Relaxed structures from a DFT study of C on O's site in a stack of amorphous SiO2 between Ru(0001) electrodes with 1.1 more O per nm²

They can include metastable forms and reference structures, such as a clean host or a free molecule. Learned potentials proposed many of the starting structures, and made any amorphous part.

A periodic cell (CO73Ru75Si36), relaxed in r2SCAN:
185
Lattice="9.7515 0 0 0.3751 9.7442 0 0.5397 -0.2174 29.5115" pbc="T T T"
Ru 2.366 1.21 0.013
Ru 7.649 2.51 0.044
Ru 0.49 3.177 -0.001
Ru 3.177 3.819 0.031
Ru 5.798 4.453 0.046
Ru 3.869 6.347 0.022
Ru 9.54 0.507 0.058
Ru 1.336 5.761 0.05
Ru 6.544 7.011 0.056
Ru 9.177 7.702 0.062
Ru 2.036 8.384 0.094
Ru 4.676 8.932 0.053
Ru 7.302 9.614 0.074
Ru 1.28 0.13 2.106
Ru 3.904 0.767 2.069
Ru 6.531 1.42 2.064
Ru 9.166 2.059 2.091
Ru 2.03 2.722 2.053
Ru 4.656 3.357 2.067
Ru 7.283 4.014 2.081
Ru 9.908 4.653 2.088
Ru 2.789 5.304 2.112
Ru 5.415 5.96 2.078
Ru 8.029 6.61 2.087
Ru 0.875 7.239 2.127
Ru 3.551 7.899 2.116
Ru 6.172 8.553 2.109
Ru 8.799 9.205 2.103
Ru 9.538 0.558 4.235
Ru 2.428 1.212 4.232
Ru 5.045 1.85 4.225
Ru 7.664 2.492 4.237
Ru 0.545 3.145 4.234
Ru 3.172 3.789 4.235
Ru 5.79 4.442 4.237
Ru 8.424 5.094 4.23
Ru 1.29 5.738 4.233
Ru 3.928 6.393 4.24
Ru 6.539 7.038 4.247
Ru 2.04 8.341 4.235
Ru 4.669 9.004 4.232
Ru 7.291 9.649 4.242
Ru 9.172 7.697 4.251
Ru 1.291 0.113 6.369
Ru 3.916 0.767 6.386
Ru 6.534 1.415 6.402
Ru 9.169 2.065 6.38
Ru 2.038 2.715 6.382
Ru 4.668 3.363 6.406
Ru 7.288 4.006 6.365
Ru 9.929 4.657 6.369
Ru 2.791 5.312 6.393
Ru 5.399 5.95 6.383
Ru 8.058 6.596 6.356
Ru 0.927 7.261 6.375
Ru 3.539 7.913 6.381
Ru 6.15 8.568 6.372
Ru 8.801 9.209 6.377
Ru 9.554 0.582 8.425
Ru 2.412 1.207 8.44
Ru 5.032 1.852 8.439
Ru 7.66 2.459 8.426
Ru 0.567 3.144 8.43
Ru 3.138 3.798 8.439
Ru 8.384 5.05 8.414
Ru 1.328 5.75 8.437
Ru 3.883 6.4 8.434
Ru 6.561 7.091 8.391
Ru 9.139 7.709 8.435
Ru 2.053 8.351 8.436
Ru 4.622 9.008 8.437
Ru 7.299 9.659 8.439
Ru 5.825 4.44 8.469
O 7.812 7.774 10.091
O 7.486 5.121 10.246
Si 7.775 6.474 11.095
O 9.219 6.364 11.846
O 6.541 6.702 12.108
O 5.052 8.866 12.551
O 2.184 0.364 12.888
Si 5.406 7.327 13.043
O 1.648 5.413 13.139
O 4.13 6.319 13.106
Si 10.146 6.446 13.154
O 1.032 7.925 13.314
Si 3.709 0.052 13.466
Si 3.05 5.463 13.966
Si 1.925 9.047 14.007
O 4.354 1.391 14.113
O 3.604 3.965 14.22
O 7.452 3.99 14.411
O 9.189 6.17 14.422
O 6.046 7.467 14.505
O 9.505 2.14 14.571
O 3.455 8.707 14.551
Si 3.781 2.601 15.074
O 0.78 -0.051 15.257
Si 8.263 2.863 15.315
Si 8.251 5.195 15.267
O 2.698 6.178 15.398
O 2.312 2.132 15.62
Si 0.812 1.514 15.657
O 7.368 1.761 16.133
Si 6.235 7.202 16.066
O 9.025 4.079 16.16
O 7.341 6.057 16.247
O 4.862 2.897 16.257
O 6.811 8.576 16.68
O 4.9 6.624 16.768
Si 3.279 6.76 16.787
O 9.916 1.726 17.124
O 3.005 8.317 17.171
C 7.056 1.559 17.596
Si 5.549 2.814 17.742
O 2.597 5.938 18.025
Si 6.667 9.543 17.958
O 4.695 -0.104 18.279
Si 8.865 2.081 18.318
O 6.224 4.148 18.394
Si 3.645 8.916 18.544
O 4.245 2.585 18.679
O 8.768 3.672 18.652
O 2.231 0.272 19.061
O 7.571 6.153 19.216
Si 7.54 4.537 19.265
O 7.312 8.834 19.268
O 9.612 1.421 19.605
Si 2.964 6.227 19.597
O 3.837 7.624 19.557
Si 1.392 1.164 20.109
Si 3.696 3.232 20.051
O 3.659 4.852 20.076
Si 7.74 7.512 20.085
O 2.233 2.556 20.34
O 9.309 7.674 20.382
O 1.798 6.491 20.68
O 7.604 4.081 20.831
O 4.837 2.88 21.152
O 1.236 0.258 21.419
Si 10.213 6.905 21.473
O 6.94 7.355 21.498
O 9.485 5.559 22.017
Si 8.513 4.266 22.155
O 3.715 1.068 22.523
Si 4.726 2.328 22.644
O 9.401 2.965 22.6
O 10.38 7.948 22.707
Si 1.451 9.345 22.868
Si 6.825 7.966 22.997
O 7.856 9.244 23.071
O 5.339 8.553 23.232
O 6.086 1.728 23.264
O 7.446 4.442 23.346
O 2.818 8.778 23.506
Si 3.803 -0.149 23.588
O 4.173 3.519 23.587
O 0.652 0.835 23.846
Si 7.059 0.718 24.067
Si 9.59 2.226 24.05
O 7.08 6.856 24.153
O 8.187 1.691 24.65
Si 7.158 5.314 24.662
O 3.966 0.644 24.996
Si 4.292 4.21 25.038
O 10.184 3.275 25.145
O 3.322 5.477 25.149
O 6.422 -0.117 25.286
O 5.791 4.741 25.319
O 8.311 5.088 25.76
O 3.793 3.079 26.128
Si 9.718 4.429 26.237
O 1 5.685 26.237
O 2.789 7.76 26.343
Si 3.966 1.503 26.353
Si 2.542 6.14 26.407
Si 6.087 -0.182 26.852
O 5.418 1.326 27.139
O 2.85 0.67 27.227
O 5.152 8.598 27.226
Si 3.448 8.724 27.501
O 7.797 9.182 27.602
O 9.591 3.784 27.725
O 3.12 5.54 27.812
Ru 5.558 1.655 29.502
Ru 8.959 4.848 29.508

A periodic cell (CO73Ru75Si36), relaxed in r2SCAN:
185
Lattice="9.7515 0 0 0.3751 9.7442 0 0.5397 -0.2174 29.5115" pbc="T T T"
Ru 2.385 1.215 0.02
Ru 7.669 2.518 0.048
Ru 0.51 3.182 0.005
Ru 3.195 3.826 0.036
Ru 5.817 4.46 0.05
Ru 8.438 5.072 0.001
Ru 3.886 6.353 0.026
Ru 9.559 0.512 0.062
Ru 1.354 5.766 0.057
Ru 6.564 7.019 0.06
Ru 9.196 7.708 0.067
Ru 2.054 8.388 0.103
Ru 4.693 8.938 0.058
Ru 7.32 9.621 0.076
Ru 1.298 0.137 2.113
Ru 3.923 0.774 2.074
Ru 6.55 1.427 2.067
Ru 9.185 2.066 2.096
Ru 2.05 2.728 2.058
Ru 4.676 3.364 2.072
Ru 7.302 4.021 2.086
Ru 9.926 4.659 2.094
Ru 2.808 5.311 2.118
Ru 5.434 5.967 2.082
Ru 8.048 6.617 2.092
Ru 0.893 7.245 2.135
Ru 3.571 7.905 2.122
Ru 6.191 8.561 2.113
Ru 8.817 9.212 2.107
Ru 9.558 0.565 4.241
Ru 2.447 1.22 4.237
Ru 5.066 1.858 4.23
Ru 7.683 2.499 4.242
Ru 0.565 3.152 4.24
Ru 3.192 3.796 4.24
Ru 5.81 4.449 4.242
Ru 8.443 5.101 4.236
Ru 1.31 5.745 4.239
Ru 3.947 6.401 4.246
Ru 2.06 8.348 4.241
Ru 4.688 9.011 4.236
Ru 7.311 9.656 4.247
Ru 6.558 7.046 4.252
Ru 9.191 7.704 4.257
Ru 1.311 0.121 6.375
Ru 3.936 0.775 6.391
Ru 6.554 1.422 6.407
Ru 9.189 2.074 6.385
Ru 2.058 2.723 6.387
Ru 4.688 3.37 6.41
Ru 7.308 4.014 6.37
Ru 9.949 4.665 6.376
Ru 2.81 5.32 6.397
Ru 5.419 5.958 6.387
Ru 8.078 6.604 6.361
Ru 0.945 7.269 6.382
Ru 3.559 7.92 6.387
Ru 6.17 8.576 6.377
Ru 8.821 9.217 6.382
Ru 9.575 0.591 8.431
Ru 2.432 1.215 8.445
Ru 5.053 1.861 8.444
Ru 7.681 2.466 8.432
Ru 0.587 3.153 8.436
Ru 3.158 3.805 8.444
Ru 8.401 5.058 8.421
Ru 1.349 5.759 8.444
Ru 3.902 6.408 8.438
Ru 6.578 7.098 8.394
Ru 9.157 7.718 8.443
Ru 2.072 8.359 8.442
Ru 4.642 9.018 8.442
Ru 7.319 9.666 8.445
Ru 5.848 4.45 8.476
O 7.822 7.793 10.097
O 7.457 5.144 10.239
Si 7.765 6.489 11.095
O 9.212 6.352 11.834
O 6.547 6.725 12.126
O 5.013 8.872 12.524
O 2.146 0.364 12.883
Si 5.389 7.345 13.038
O 1.646 5.415 13.12
O 4.131 6.315 13.104
Si 10.133 6.433 13.146
O 0.999 7.919 13.315
Si 3.675 0.053 13.451
Si 3.042 5.461 13.957
Si 1.896 9.042 14.003
O 4.326 1.389 14.099
O 3.589 3.962 14.218
O 7.434 3.956 14.375
O 9.176 6.134 14.408
O 6.008 7.531 14.505
O 3.429 8.704 14.536
O 9.488 2.126 14.565
Si 3.761 2.596 15.069
Si 8.217 5.166 15.236
O 0.759 -0.06 15.259
Si 8.233 2.836 15.299
O 2.68 6.177 15.386
O 2.292 2.126 15.614
Si 0.792 1.506 15.656
O 7.346 1.732 16.121
Si 6.213 7.209 16.054
O 8.972 4.058 16.155
O 7.288 6.031 16.193
O 4.843 2.887 16.252
O 6.835 8.547 16.701
O 4.876 6.642 16.761
Si 3.253 6.761 16.776
O 9.899 1.724 17.121
O 2.966 8.315 17.164
C 7.039 1.548 17.589
Si 5.533 2.805 17.737
O 2.58 5.93 18.013
Si 6.653 9.532 17.96
O 4.674 -0.118 18.246
Si 8.848 2.079 18.316
O 6.208 4.14 18.39
Si 3.623 8.911 18.531
O 4.235 2.572 18.68
O 8.752 3.669 18.655
O 2.221 0.272 19.059
O 7.546 6.151 19.214
Si 7.521 4.534 19.264
O 7.274 8.836 19.29
O 3.819 7.619 19.543
O 9.597 1.416 19.601
Si 2.946 6.221 19.584
Si 3.681 3.228 20.048
Si 1.376 1.161 20.105
O 3.644 4.847 20.064
Si 7.716 7.507 20.09
O 2.217 2.554 20.335
O 9.286 7.673 20.378
O 1.778 6.487 20.664
O 7.585 4.08 20.832
O 4.818 2.88 21.153
O 1.224 0.257 21.417
Si 10.197 6.902 21.463
O 6.926 7.34 21.509
O 9.471 5.556 22.01
Si 8.498 4.265 22.153
O 3.696 1.071 22.531
Si 4.714 2.327 22.645
O 9.387 2.965 22.598
O 10.371 7.943 22.698
Si 1.437 9.343 22.865
Si 6.81 7.961 23.003
O 7.845 9.235 23.074
O 5.325 8.557 23.229
O 6.075 1.719 23.254
O 7.436 4.446 23.348
O 2.803 8.778 23.509
Si 3.788 -0.148 23.592
O 4.173 3.519 23.592
O 0.632 0.831 23.842
Si 9.577 2.224 24.048
Si 7.048 0.714 24.064
O 7.056 6.856 24.166
O 8.172 1.693 24.648
Si 7.151 5.312 24.669
O 3.956 0.641 25.002
Si 4.29 4.207 25.045
O 10.174 3.271 25.144
O 3.329 5.481 25.153
O 6.413 -0.117 25.287
O 5.792 4.727 25.332
O 8.312 5.094 25.759
O 3.783 3.077 26.132
Si 9.716 4.428 26.236
O 1.005 5.68 26.237
O 2.791 7.76 26.349
Si 3.963 1.503 26.357
Si 2.545 6.14 26.411
Si 6.088 -0.177 26.855
O 5.418 1.331 27.138
O 2.853 0.67 27.238
O 5.156 8.6 27.235
Si 3.452 8.723 27.507
O 7.802 9.191 27.601
O 9.591 3.787 27.727
O 3.126 5.541 27.816
Ru 5.575 1.662 29.506

A periodic cell (CO73Ru75Si36), relaxed in r2SCAN:
185
Lattice="9.7515 0 0 0.3751 9.7442 0 0.5397 -0.2174 29.5115" pbc="T T T"
Ru 2.349 1.218 0.024
Ru 5.001 1.883 0.003
Ru 0.472 3.184 0.008
Ru 3.159 3.83 0.04
Ru 8.406 5.075 0.002
Ru 3.853 6.358 0.033
Ru 9.524 0.514 0.068
Ru 7.631 2.518 0.056
Ru 5.782 4.463 0.055
Ru 1.319 5.771 0.057
Ru 6.526 7.021 0.067
Ru 9.161 7.711 0.072
Ru 2.02 8.393 0.102
Ru 4.659 8.941 0.066
Ru 7.286 9.623 0.093
Ru 1.261 0.14 2.115
Ru 3.885 0.777 2.081
Ru 6.512 1.432 2.077
Ru 9.148 2.069 2.101
Ru 2.013 2.73 2.063
Ru 4.638 3.368 2.078
Ru 7.265 4.023 2.09
Ru 9.89 4.662 2.096
Ru 2.769 5.313 2.122
Ru 5.397 5.969 2.088
Ru 8.01 6.617 2.095
Ru 0.857 7.248 2.136
Ru 3.532 7.908 2.126
Ru 6.153 8.562 2.122
Ru 8.781 9.214 2.116
Ru 9.519 0.569 4.245
Ru 2.406 1.222 4.241
Ru 5.025 1.859 4.236
Ru 7.643 2.503 4.248
Ru 0.524 3.156 4.246
Ru 3.151 3.8 4.245
Ru 5.772 4.451 4.247
Ru 8.403 5.103 4.239
Ru 1.269 5.747 4.243
Ru 3.906 6.403 4.248
Ru 2.019 8.351 4.245
Ru 4.647 9.013 4.242
Ru 6.519 7.047 4.257
Ru 9.151 7.705 4.261
Ru 7.27 9.659 4.253
Ru 1.268 0.123 6.379
Ru 3.893 0.776 6.393
Ru 6.513 1.425 6.413
Ru 9.146 2.076 6.389
Ru 2.014 2.725 6.39
Ru 4.644 3.37 6.414
Ru 7.269 4.018 6.383
Ru 9.899 4.668 6.384
Ru 2.766 5.323 6.402
Ru 5.375 5.959 6.386
Ru 8.032 6.602 6.368
Ru 0.904 7.269 6.385
Ru 3.515 7.922 6.39
Ru 6.127 8.577 6.381
Ru 8.776 9.223 6.383
Ru 9.534 0.592 8.434
Ru 2.388 1.219 8.448
Ru 5.009 1.867 8.448
Ru 7.636 2.475 8.44
Ru 0.54 3.155 8.441
Ru 3.117 3.805 8.448
Ru 8.356 5.07 8.444
Ru 1.304 5.76 8.448
Ru 3.864 6.41 8.442
Ru 6.528 7.102 8.399
Ru 9.118 7.731 8.432
Ru 2.028 8.362 8.445
Ru 4.594 9.012 8.445
Ru 5.775 4.434 8.462
Ru 7.277 9.658 8.454
O 7.739 7.887 10.068
O 7.609 5.223 10.32
Si 7.839 6.616 11.106
O 9.341 6.659 11.747
O 6.674 6.788 12.213
O 5.09 8.894 12.562
O 1.732 5.505 12.94
O 2.16 0.328 13.011
O 4.221 6.344 13.114
Si 10.191 6.476 13.095
Si 5.476 7.378 13.099
Si 3.726 0.043 13.492
O 0.986 7.917 13.596
Si 3.074 5.477 13.867
O 4.386 1.397 14.094
O 3.639 3.979 14.083
O 9.152 5.871 14.166
Si 1.988 9.009 14.182
O 7.402 3.697 14.589
O 6.039 7.541 14.6
O 3.552 8.657 14.577
O 9.331 1.819 14.895
Si 3.83 2.656 14.995
Si 8.288 4.998 15.163
O 2.561 6.102 15.302
O 1.014 -0.08 15.521
O 2.34 2.234 15.513
Si 8.227 2.728 15.652
Si 0.92 1.506 15.796
O 9.151 4.034 16.147
O 7.37 5.899 16.086
Si 6.129 6.893 16.065
O 4.924 2.988 16.161
O 4.799 6.089 16.519
Si 3.241 6.521 16.711
O 6.487 8.005 17.125
O 3.205 8.095 17.102
O 6.965 0.609 17.179
O 0.522 1.898 17.304
C 7.383 1.991 17.302
Si 5.754 2.998 17.584
O 2.507 5.794 17.975
Si 6.518 9.272 18.071
Si 9.072 2.299 18.332
O 6.355 4.315 18.339
O 4.974 9.594 18.449
Si 3.603 8.737 18.537
O 4.571 2.544 18.603
O 8.952 3.873 18.729
O 2.043 -0.011 18.964
Si 7.632 4.641 19.291
O 7.65 6.246 19.287
Si 2.913 6.06 19.548
O 3.802 7.442 19.535
O 7.27 8.896 19.451
O 9.636 1.495 19.64
Si 3.848 3.093 19.942
Si 1.414 1.041 20.025
O 3.658 4.702 19.979
O 2.42 2.33 20.129
Si 7.787 7.569 20.2
O 9.361 7.746 20.453
O 1.757 6.331 20.641
O 7.604 4.098 20.831
O 4.912 2.825 21.134
O 1.292 0.222 21.396
Si 10.246 6.874 21.485
O 7.007 7.321 21.608
O 9.459 5.572 22.047
Si 8.494 4.274 22.172
O 3.749 1.08 22.551
Si 4.78 2.325 22.642
O 9.39 2.982 22.622
O 0.728 7.9 22.721
Si 1.5 9.329 22.855
Si 6.868 7.959 23.088
O 7.916 9.224 23.15
O 6.133 1.715 23.271
O 5.385 8.57 23.273
O 7.414 4.459 23.35
O 2.863 8.789 23.522
Si 3.842 -0.136 23.613
O 4.24 3.532 23.576
O 0.663 0.827 23.807
Si 7.097 0.722 24.105
Si 9.617 2.219 24.053
O 7.089 6.856 24.256
O 8.225 1.695 24.688
Si 7.17 5.294 24.701
O 3.985 0.648 25.024
Si 4.315 4.206 25.041
O 3.357 5.483 25.15
O 10.239 3.25 25.152
O 6.431 -0.089 25.322
O 5.813 4.713 25.371
O 8.343 5.036 25.764
O 3.781 3.082 26.12
Si 9.757 4.4 26.241
O 1.027 5.666 26.231
Si 3.961 1.513 26.374
Si 2.563 6.135 26.408
O 2.798 7.757 26.351
Si 6.082 -0.165 26.883
O 2.84 0.677 27.239
O 5.409 1.342 27.172
O 5.148 8.611 27.247
Si 3.44 8.729 27.511
O 7.795 9.19 27.625
O 9.623 3.773 27.736
O 3.126 5.538 27.822

A periodic cell (CO73Ru75Si36, net moment 2 μB), relaxed in r2SCAN:
185
Lattice="9.7515 0 0 0.3751 9.7442 0 0.5397 -0.2174 29.5115" pbc="T T T"
Ru 2.299 1.159 0.01
Ru 7.583 2.468 0.046
Ru 0.422 3.127 0.009
Ru 3.108 3.78 0.029
Ru 5.732 4.409 0.047
Ru 8.356 5.026 0.006
Ru 1.27 5.717 0.045
Ru 3.806 6.301 0.019
Ru 9.474 0.459 0.059
Ru 6.484 6.966 0.059
Ru 9.11 7.654 0.065
Ru 1.971 8.332 0.091
Ru 4.609 8.888 0.052
Ru 7.234 9.572 0.07
Ru 1.214 0.085 2.105
Ru 3.838 0.722 2.069
Ru 6.464 1.376 2.063
Ru 9.102 2.014 2.093
Ru 1.968 2.674 2.054
Ru 4.592 3.313 2.067
Ru 7.218 3.969 2.085
Ru 9.846 4.61 2.091
Ru 2.723 5.26 2.114
Ru 5.35 5.916 2.08
Ru 7.961 6.567 2.092
Ru 0.811 7.195 2.129
Ru 3.487 7.853 2.117
Ru 6.107 8.509 2.109
Ru 8.732 9.161 2.106
Ru 9.475 0.516 4.237
Ru 2.363 1.167 4.231
Ru 4.982 1.803 4.224
Ru 7.599 2.452 4.241
Ru 0.48 3.104 4.244
Ru 3.104 3.747 4.236
Ru 5.729 4.4 4.238
Ru 8.359 5.05 4.236
Ru 1.226 5.692 4.239
Ru 3.863 6.349 4.239
Ru 1.975 8.298 4.236
Ru 4.606 8.959 4.234
Ru 7.225 9.607 4.244
Ru 6.478 6.994 4.253
Ru 9.106 7.649 4.256
Ru 1.228 0.07 6.373
Ru 3.852 0.721 6.379
Ru 6.473 1.373 6.408
Ru 9.105 2.022 6.381
Ru 1.973 2.67 6.382
Ru 4.604 3.316 6.393
Ru 7.225 3.97 6.383
Ru 9.846 4.617 6.389
Ru 2.727 5.27 6.396
Ru 5.341 5.911 6.383
Ru 7.983 6.546 6.373
Ru 0.869 7.218 6.373
Ru 3.474 7.871 6.38
Ru 6.09 8.518 6.378
Ru 8.736 9.174 6.373
Ru 9.497 0.537 8.427
Ru 2.355 1.166 8.44
Ru 4.971 1.82 8.438
Ru 7.594 2.434 8.436
Ru 0.506 3.093 8.437
Ru 3.094 3.755 8.438
Ru 5.698 4.374 8.439
Ru 1.274 5.702 8.438
Ru 3.84 6.359 8.438
Ru 6.506 7.047 8.431
Ru 9.083 7.688 8.413
Ru 1.992 8.313 8.438
Ru 4.561 8.95 8.438
Ru 7.241 9.615 8.444
Ru 8.34 5.026 8.47
O 7.782 7.801 10.08
O 8.154 5.181 10.445
Si 8.084 6.61 11.18
O 9.525 6.928 11.893
O 6.848 6.648 12.23
O 5.555 8.906 12.697
O 2.723 0.533 12.948
O 4.273 6.536 13.006
O 1.792 5.636 13.13
Si 5.697 7.319 13.12
Si 0.689 6.843 13.211
Si 4.245 0.2 13.521
O 1.531 8.197 13.474
Si 3.265 5.567 13.84
O 4.996 1.583 13.932
O 3.969 4.101 13.903
Si 2.435 9.324 14.146
O 9.389 6.744 14.445
O 6.169 7.199 14.65
O 0.494 2.647 14.745
O 8.035 4.343 14.705
O 3.956 8.994 14.72
Si 4.386 2.827 14.818
O 1.266 0.314 15.348
Si 8.703 5.706 15.44
O 2.946 6.068 15.357
O 3.052 2.242 15.489
Si 9.106 3.443 15.549
Si 1.532 1.866 15.737
O 5.385 3.235 16.029
O 9.818 4.794 16.206
Si 6.26 7.064 16.241
O 7.691 6.359 16.493
O 8.562 2.482 16.765
Si 3.42 6.444 16.844
O 5.038 6.207 16.881
O 6.31 8.514 16.911
O 3.125 8.003 17.191
O 1.256 2.309 17.279
Si 5.637 2.906 17.611
C 6.38 1.289 17.87
O 2.637 5.624 18.019
Si 9.595 2.572 18.06
O 6.611 3.966 18.334
Si 6.224 9.377 18.267
O 4.209 2.939 18.391
O 9.24 4.004 18.746
Si 3.404 8.599 18.674
O 4.678 9.566 18.716
O 2.136 9.469 19.096
O 9.624 1.499 19.274
Si 7.779 4.461 19.315
O 7.517 6.042 19.376
O 6.976 8.642 19.478
Si 2.8 5.956 19.623
O 3.709 7.317 19.65
Si 3.669 3.063 19.905
Si 1.24 0.956 19.993
O 2.322 2.171 20.093
Si 7.58 7.386 20.25
O 3.4 4.619 20.27
O 1.535 6.344 20.533
O 9.132 7.688 20.498
O 7.744 3.834 20.816
O 4.839 2.655 20.966
O 0.901 0.33 21.429
Si 10.084 6.831 21.476
O 6.838 7.122 21.669
O 9.398 5.493 22.08
Si 8.511 4.144 22.202
O 3.678 0.992 22.475
Si 4.726 2.225 22.513
O 9.436 2.898 22.702
O 10.339 7.851 22.707
Si 1.344 9.285 22.83
Si 6.746 7.823 23.12
O 7.804 9.084 23.137
O 6.069 1.605 23.16
O 7.371 4.347 23.321
O 5.275 8.457 23.285
O 2.764 8.708 23.319
O 4.204 3.45 23.448
Si 4.109 9.518 23.535
O 0.603 0.694 23.923
Si 6.998 0.621 24.047
Si 9.564 2.096 24.119
O 6.978 6.732 24.297
O 8.119 1.598 24.642
Si 7.099 5.157 24.686
Si 4.238 4.086 24.94
O 3.829 0.521 24.968
O 3.303 5.381 25.098
O 10.17 3.095 25.247
O 6.31 -0.149 25.281
O 5.742 4.54 25.323
O 8.278 4.913 25.751
O 3.646 2.967 25.991
O 0.981 5.546 26.223
Si 3.838 1.411 26.302
Si 9.689 4.299 26.263
O 2.752 7.645 26.322
Si 2.523 6.019 26.378
Si 6.367 9.54 26.85
O 5.286 1.288 27.109
O 2.747 0.582 27.212
O 5.082 8.546 27.239
Si 3.37 8.636 27.485
O 7.717 9.201 27.593
O 9.536 3.703 27.77
O 3.088 5.436 27.8
Ru 5.486 1.614 29.502

A periodic cell (CO73Ru75Si36, net moment 0.3 μB), relaxed in HSE06:
185
Lattice="9.7515 0 0 0.3751 9.7442 0 0.5397 -0.2174 29.5115" pbc="T T T"
Ru 5.037 1.894 0.027
Ru 0.505 3.222 0.043
Ru 8.445 5.074 0.045
Ru 9.576 0.54 0.087
Ru 2.387 1.228 0.054
Ru 7.678 2.563 0.082
Ru 3.195 3.873 0.074
Ru 5.829 4.487 0.088
Ru 1.374 5.79 0.099
Ru 3.856 6.384 0.074
Ru 6.579 7.055 0.094
Ru 9.19 7.742 0.093
Ru 4.701 8.959 0.089
Ru 7.319 9.641 0.117
Ru 2.075 8.41 0.161
Ru 1.303 0.17 2.137
Ru 3.93 0.799 2.083
Ru 6.555 1.459 2.07
Ru 9.19 2.089 2.104
Ru 2.058 2.754 2.062
Ru 4.685 3.391 2.076
Ru 7.307 4.051 2.091
Ru 9.931 4.688 2.102
Ru 2.811 5.334 2.13
Ru 5.436 5.993 2.091
Ru 8.062 6.639 2.1
Ru 3.587 7.929 2.142
Ru 6.202 8.587 2.126
Ru 8.828 9.241 2.111
Ru 0.896 7.272 2.151
Ru 9.558 0.598 4.225
Ru 2.463 1.254 4.222
Ru 5.073 1.89 4.212
Ru 7.694 2.525 4.227
Ru 0.577 3.182 4.226
Ru 3.204 3.821 4.231
Ru 5.812 4.477 4.23
Ru 8.455 5.128 4.226
Ru 1.312 5.773 4.234
Ru 3.963 6.428 4.234
Ru 6.566 7.071 4.232
Ru 9.206 7.735 4.242
Ru 2.066 8.369 4.225
Ru 4.701 9.043 4.219
Ru 7.323 9.687 4.235
Ru 1.322 0.146 6.319
Ru 3.951 0.807 6.349
Ru 9.199 2.106 6.343
Ru 2.07 2.748 6.34
Ru 7.32 4.034 6.322
Ru 8.089 6.634 6.318
Ru 0.959 7.303 6.342
Ru 3.569 7.938 6.339
Ru 6.179 8.602 6.333
Ru 8.842 9.246 6.343
Ru 6.564 1.457 6.373
Ru 4.701 3.396 6.375
Ru 9.96 4.692 6.35
Ru 2.818 5.344 6.356
Ru 5.431 5.991 6.352
Ru 8.397 5.098 8.349
Ru 6.62 7.127 8.32
Ru 9.583 0.62 8.363
Ru 2.442 1.232 8.37
Ru 5.066 1.891 8.383
Ru 7.68 2.499 8.374
Ru 0.62 3.196 8.379
Ru 3.149 3.829 8.386
Ru 5.901 4.498 8.424
Ru 1.376 5.796 8.387
Ru 3.899 6.437 8.374
Ru 9.135 7.736 8.379
Ru 2.112 8.392 8.377
Ru 4.649 9.058 8.368
Ru 7.339 9.679 8.367
O 7.825 7.753 10.033
O 7.448 5.113 10.166
Si 7.751 6.454 11.034
O 9.181 6.314 11.809
O 6.519 6.711 12.049
O 4.993 8.844 12.519
O 2.129 0.334 12.862
Si 5.389 7.314 13.005
O 1.649 5.411 13.091
O 4.142 6.274 13.101
Si 10.116 6.405 13.112
O 0.958 7.901 13.289
Si 3.651 0.021 13.443
Si 3.036 5.435 13.944
Si 1.865 9.017 13.974
O 4.292 1.354 14.105
O 3.568 3.932 14.217
O 7.414 3.936 14.397
O 9.178 6.081 14.38
O 6.037 7.495 14.46
O 3.392 8.669 14.51
O 9.458 2.107 14.562
Si 3.737 2.567 15.072
O 0.737 -0.077 15.231
Si 8.217 5.144 15.235
Si 8.215 2.816 15.312
O 2.672 6.146 15.372
Si 0.768 1.483 15.641
O 2.264 2.106 15.607
Si 6.216 7.195 16.017
O 7.326 1.719 16.136
O 8.958 4.036 16.161
O 7.311 6.041 16.183
O 4.809 2.85 16.268
O 4.879 6.613 16.707
O 6.797 8.547 16.666
Si 3.259 6.728 16.756
O 9.871 1.693 17.104
O 2.975 8.277 17.159
C 7.026 1.522 17.579
Si 5.522 2.773 17.746
Si 6.638 9.503 17.948
O 2.597 5.891 17.993
Si 8.834 2.04 18.311
O 5.041 9.592 18.261
O 6.203 4.1 18.409
Si 3.62 8.866 18.531
O 4.243 2.534 18.708
O 8.736 3.625 18.666
O 2.21 0.213 19.069
Si 7.515 4.491 19.288
O 7.532 6.107 19.253
O 7.272 8.787 19.257
O 3.818 7.571 19.533
O 9.594 1.368 19.584
Si 2.936 6.182 19.568
Si 1.368 1.119 20.1
Si 3.666 3.19 20.062
O 3.613 4.807 20.066
Si 7.697 7.481 20.099
O 2.205 2.511 20.321
O 9.263 7.651 20.391
O 1.757 6.467 20.628
O 7.599 4.041 20.855
O 4.782 2.853 21.189
O 1.224 0.246 21.43
Si 10.196 6.885 21.456
O 6.898 7.362 21.517
O 9.48 5.54 22.011
Si 8.51 4.252 22.173
O 3.658 1.09 22.619
O 9.398 2.964 22.64
Si 4.697 2.326 22.691
O 10.387 7.925 22.687
Si 1.434 9.332 22.877
Si 6.784 7.96 23.021
O 7.825 9.222 23.121
O 6.048 1.695 23.296
O 5.309 8.569 23.262
O 7.451 4.449 23.364
O 4.195 3.541 23.626
O 2.789 8.779 23.551
Si 3.771 -0.148 23.653
O 0.607 0.813 23.853
Si 7.028 0.7 24.108
Si 9.567 2.209 24.082
O 7.03 6.845 24.171
O 8.157 1.683 24.666
Si 7.169 5.311 24.686
O 3.948 0.607 25.079
Si 4.322 4.202 25.087
O 10.157 3.242 25.196
O 3.377 5.482 25.221
O 6.408 -0.116 25.348
O 5.83 4.705 25.369
O 8.346 5.12 25.763
O 3.809 3.064 26.158
Si 9.724 4.422 26.274
O 1.047 5.644 26.279
Si 3.973 1.494 26.417
O 2.819 7.749 26.41
Si 2.575 6.129 26.472
Si 6.099 -0.167 26.922
O 5.427 1.339 27.202
O 2.867 0.675 27.315
O 5.169 8.616 27.328
Si 3.455 8.719 27.575
O 7.817 9.206 27.654
O 9.569 3.805 27.772
O 3.152 5.536 27.881
